Relaxed structures: F-43m CuBr(110) on F-43m CdTe(110)

4 cells of CuBr(110) on 3 of CdTe(110), with [1-10] along [1-1-2]; the film is strained by +0.5% and +0.5% in the plane and −0.6% along its normal. The learned potential PET-MAD placed the film on the substrate, for up to three pairs of terminations. DFT then relaxed up to 6 Å on each side of the interface, with the rest of the substrate held and the rest of the film rigid, and the same atoms of each slab alone.

The interface (48 Br, 30 Cd, 48 Cu and 30 Te atoms), relaxed in r2SCAN+rVV10:
156
Lattice="4.6152 6.5269 0 -9.2304 6.5269 0 0 0 60.48" pbc="T T F"
Te -4.618 5.041 7.709
Te -0.002 5.041 7.709
Te -4.618 11.568 7.709
Cd -2.311 3.733 8.515
Cd 2.304 3.733 8.515
Cd -2.311 10.26 8.515
Cd -4.616 6.459 10.129
Cd -0.001 6.459 10.129
Cd -4.616 12.986 10.129
Te -6.926 8.105 10.257
Te -2.31 8.105 10.257
Te 2.305 8.106 10.257
Cd -2.308 3.264 12.52
Cd 2.308 3.264 12.52
Te -4.615 4.895 12.52
Te 0 4.895 12.52
Cd -2.308 9.79 12.52
Te -4.615 11.422 12.52
Cd 0 0 14.827
Te -2.308 1.632 14.827
Cd -4.615 6.527 14.827
Cd 0 6.527 14.827
Te -6.923 8.159 14.827
Te -2.308 8.159 14.827
Cd -2.308 3.264 17.135
Cd 2.308 3.264 17.135
Te -4.615 4.895 17.135
Te 0 4.895 17.135
Cd -2.308 9.79 17.135
Te -4.615 11.422 17.135
Cd 0 0 19.443
Te -2.308 1.632 19.443
Cd -4.615 6.527 19.443
Cd 0 6.527 19.443
Te -6.923 8.159 19.443
Te -2.308 8.159 19.443
Cd -2.308 3.264 21.75
Cd 2.308 3.263 21.75
Te -4.615 4.895 21.75
Te 0 4.895 21.75
Cd -2.308 9.79 21.75
Te -4.615 11.422 21.75
Cd 0 0 24.058
Te -2.308 1.632 24.058
Cd -4.615 6.527 24.058
Cd 0 6.527 24.058
Te -6.923 8.159 24.058
Te -2.308 8.159 24.058
Cd 2.155 3.406 26.25
Te -4.477 4.748 26.285
Cd -2.299 9.866 26.309
Te -4.661 11.346 26.265
Cd -2.147 3.088 26.516
Te -0.094 5.051 26.499
Cd -4.47 6.924 27.971
Te -6.91 8.108 28.32
Cd -4.474 12.933 28.529
Cd -0.083 6.897 28.716
Te -2.393 8.531 28.787
Te 2.499 7.997 28.859
Cu -6.766 8.21 30.906
Cu -3.312 9.266 30.98
Br -1.091 5.892 31.085
Br -5.585 10.233 31.088
Cu -1.933 2.336 31.217
Br -8.121 6.293 31.21
Br -4.155 3.358 31.273
Cu 0.414 7.647 32.025
Br -4.722 6.796 32.633
Cu -2.221 7.429 32.564
Cu -0.54 0.604 32.74
Cu 2.01 3.367 32.794
Br -0.379 3.012 32.938
Br 1.965 6.119 33.085
Br -2.541 9.757 33.209
Cu -5.083 4.558 33.308
Cu -6.035 6.719 34.631
Cu 0.702 7.333 34.742
Br -3.784 3.204 34.941
Cu -1.493 4.041 34.877
Br -8.448 6.385 34.888
Br -1.56 6.442 34.859
Br -6.229 9.443 34.962
Cu -4.119 10.527 34.995
Cu -0.425 0.72 36.849
Cu -5.04 3.983 36.849
Cu 1.883 3.983 36.849
Cu -2.732 7.247 36.849
Br -0.411 3.157 36.852
Br -5.026 6.42 36.852
Br 1.897 6.42 36.852
Br -2.718 9.684 36.852
Br -3.872 3.157 38.828
Cu -1.579 3.983 38.825
Br -8.487 6.42 38.828
Br -1.564 6.42 38.828
Cu -6.194 7.247 38.825
Cu 0.729 7.247 38.825
Br -6.18 9.684 38.828
Cu -3.886 10.51 38.825
Cu -0.425 0.72 40.8
Br -0.411 3.157 40.804
Cu -5.04 3.983 40.8
Cu 1.883 3.983 40.8
Br -5.026 6.42 40.804
Br 1.897 6.42 40.804
Cu -2.732 7.247 40.8
Br -2.718 9.684 40.804
Br -3.872 3.157 42.779
Cu -1.579 3.983 42.776
Br -8.487 6.42 42.779
Br -1.564 6.42 42.779
Cu -6.194 7.247 42.776
Cu 0.729 7.247 42.776
Br -6.18 9.684 42.779
Cu -3.886 10.51 42.776
Cu -0.425 0.72 44.752
Br -0.411 3.157 44.755
Cu -5.04 3.983 44.752
Cu 1.883 3.983 44.752
Br -5.026 6.42 44.755
Br 1.897 6.42 44.755
Cu -2.732 7.247 44.752
Br -2.718 9.684 44.755
Br -3.872 3.157 46.731
Cu -1.579 3.983 46.728
Br -8.487 6.42 46.731
Br -1.564 6.42 46.731
Cu -6.194 7.247 46.728
Cu 0.729 7.247 46.728
Br -6.18 9.684 46.731
Cu -3.886 10.51 46.728
Br -0.268 3.065 48.554
Br -4.883 6.328 48.554
Br 2.04 6.328 48.554
Br -2.575 9.592 48.554
Cu -0.315 0.649 48.958
Cu -4.93 3.912 48.958
Cu 1.993 3.912 48.958
Cu -2.622 7.176 48.958
Br -3.545 2.963 50.651
Cu -1.079 3.679 50.74
Br -8.16 6.227 50.651
Br -1.237 6.227 50.651
Cu -5.694 6.943 50.74
Cu 1.229 6.943 50.74
Br -5.853 9.49 50.651
Cu -3.386 10.206 50.74
Cu -0.829 1.031 51.505
Cu -5.444 4.295 51.505
Cu 1.479 4.295 51.505
Cu -3.137 7.558 51.505
Br -0.105 2.966 52.767
Br -4.72 6.23 52.767
Br 2.203 6.23 52.767
Br -2.413 9.493 52.767

The strained slab of F-43m CuBr(110) alone (48 Br and 48 Cu atoms), relaxed in r2SCAN+rVV10:
96
Lattice="4.6152 6.5269 0 -9.2304 6.5269 0 0 0 35.84" pbc="T T F"
Br -3.554 2.952 6.941
Br -8.164 6.214 6.946
Br -1.249 6.22 6.941
Br -5.861 9.478 6.943
Cu -1.954 4.272 8.192
Cu -6.565 7.53 8.189
Cu 0.354 7.529 8.19
Cu -4.26 10.793 8.195
Cu 0.08 0.374 8.97
Cu -4.538 3.639 8.969
Cu 2.393 3.632 8.972
Cu -2.222 6.898 8.974
Br -0.073 2.93 9.068
Br -4.689 6.194 9.068
Br 2.233 6.192 9.068
Br -2.383 9.457 9.07
Cu -1.467 3.91 10.734
Cu -6.083 7.174 10.732
Cu 0.843 7.174 10.734
Cu -3.775 10.439 10.733
Br -3.719 3.054 11.164
Br -8.333 6.317 11.165
Br -1.411 6.316 11.167
Br -6.025 9.579 11.167
Cu -0.42 0.711 12.981
Br -0.406 3.148 12.984
Cu -5.036 3.974 12.981
Cu 1.887 3.975 12.981
Br -5.021 6.411 12.984
Br 1.901 6.411 12.984
Cu -2.728 7.238 12.981
Br -2.714 9.675 12.984
Br -3.868 3.148 14.96
Cu -1.574 3.975 14.957
Br -8.483 6.411 14.96
Br -1.56 6.411 14.96
Cu -6.189 7.238 14.957
Cu 0.733 7.238 14.957
Br -6.175 9.675 14.96
Cu -3.882 10.501 14.957
Cu -0.42 0.711 16.932
Br -0.406 3.148 16.936
Cu -5.036 3.974 16.932
Cu 1.887 3.975 16.932
Br -5.021 6.411 16.936
Br 1.901 6.411 16.936
Cu -2.728 7.238 16.932
Br -2.714 9.675 16.936
Br -3.868 3.148 18.911
Cu -1.574 3.975 18.908
Br -8.483 6.411 18.911
Br -1.56 6.411 18.911
Cu -6.189 7.238 18.908
Cu 0.733 7.238 18.908
Br -6.175 9.675 18.911
Cu -3.882 10.501 18.908
Cu -0.42 0.711 20.884
Br -0.406 3.148 20.887
Cu -5.036 3.974 20.884
Cu 1.887 3.975 20.884
Br -5.021 6.411 20.887
Br 1.901 6.411 20.887
Cu -2.728 7.238 20.884
Br -2.714 9.675 20.887
Br -3.868 3.148 22.863
Cu -1.574 3.975 22.86
Br -8.483 6.411 22.863
Br -1.56 6.411 22.863
Cu -6.189 7.238 22.86
Cu 0.733 7.238 22.86
Br -6.175 9.675 22.863
Cu -3.882 10.501 22.86
Br -0.263 3.056 24.686
Br -4.878 6.319 24.686
Br 2.044 6.32 24.686
Br -2.571 9.583 24.686
Cu -0.31 0.64 25.09
Cu -4.925 3.903 25.09
Cu 1.997 3.903 25.09
Cu -2.618 7.167 25.09
Br -3.541 2.954 26.783
Br -8.156 6.218 26.783
Br -1.233 6.218 26.783
Br -5.848 9.481 26.783
Cu -1.074 3.671 26.872
Cu -5.689 6.934 26.872
Cu 1.233 6.934 26.872
Cu -3.382 10.198 26.872
Cu -0.825 1.022 27.637
Cu -5.44 4.286 27.637
Cu 1.483 4.286 27.637
Cu -3.132 7.549 27.637
Br -0.101 2.958 28.899
Br -4.716 6.221 28.899
Br 2.207 6.221 28.899
Br -2.408 9.484 28.899
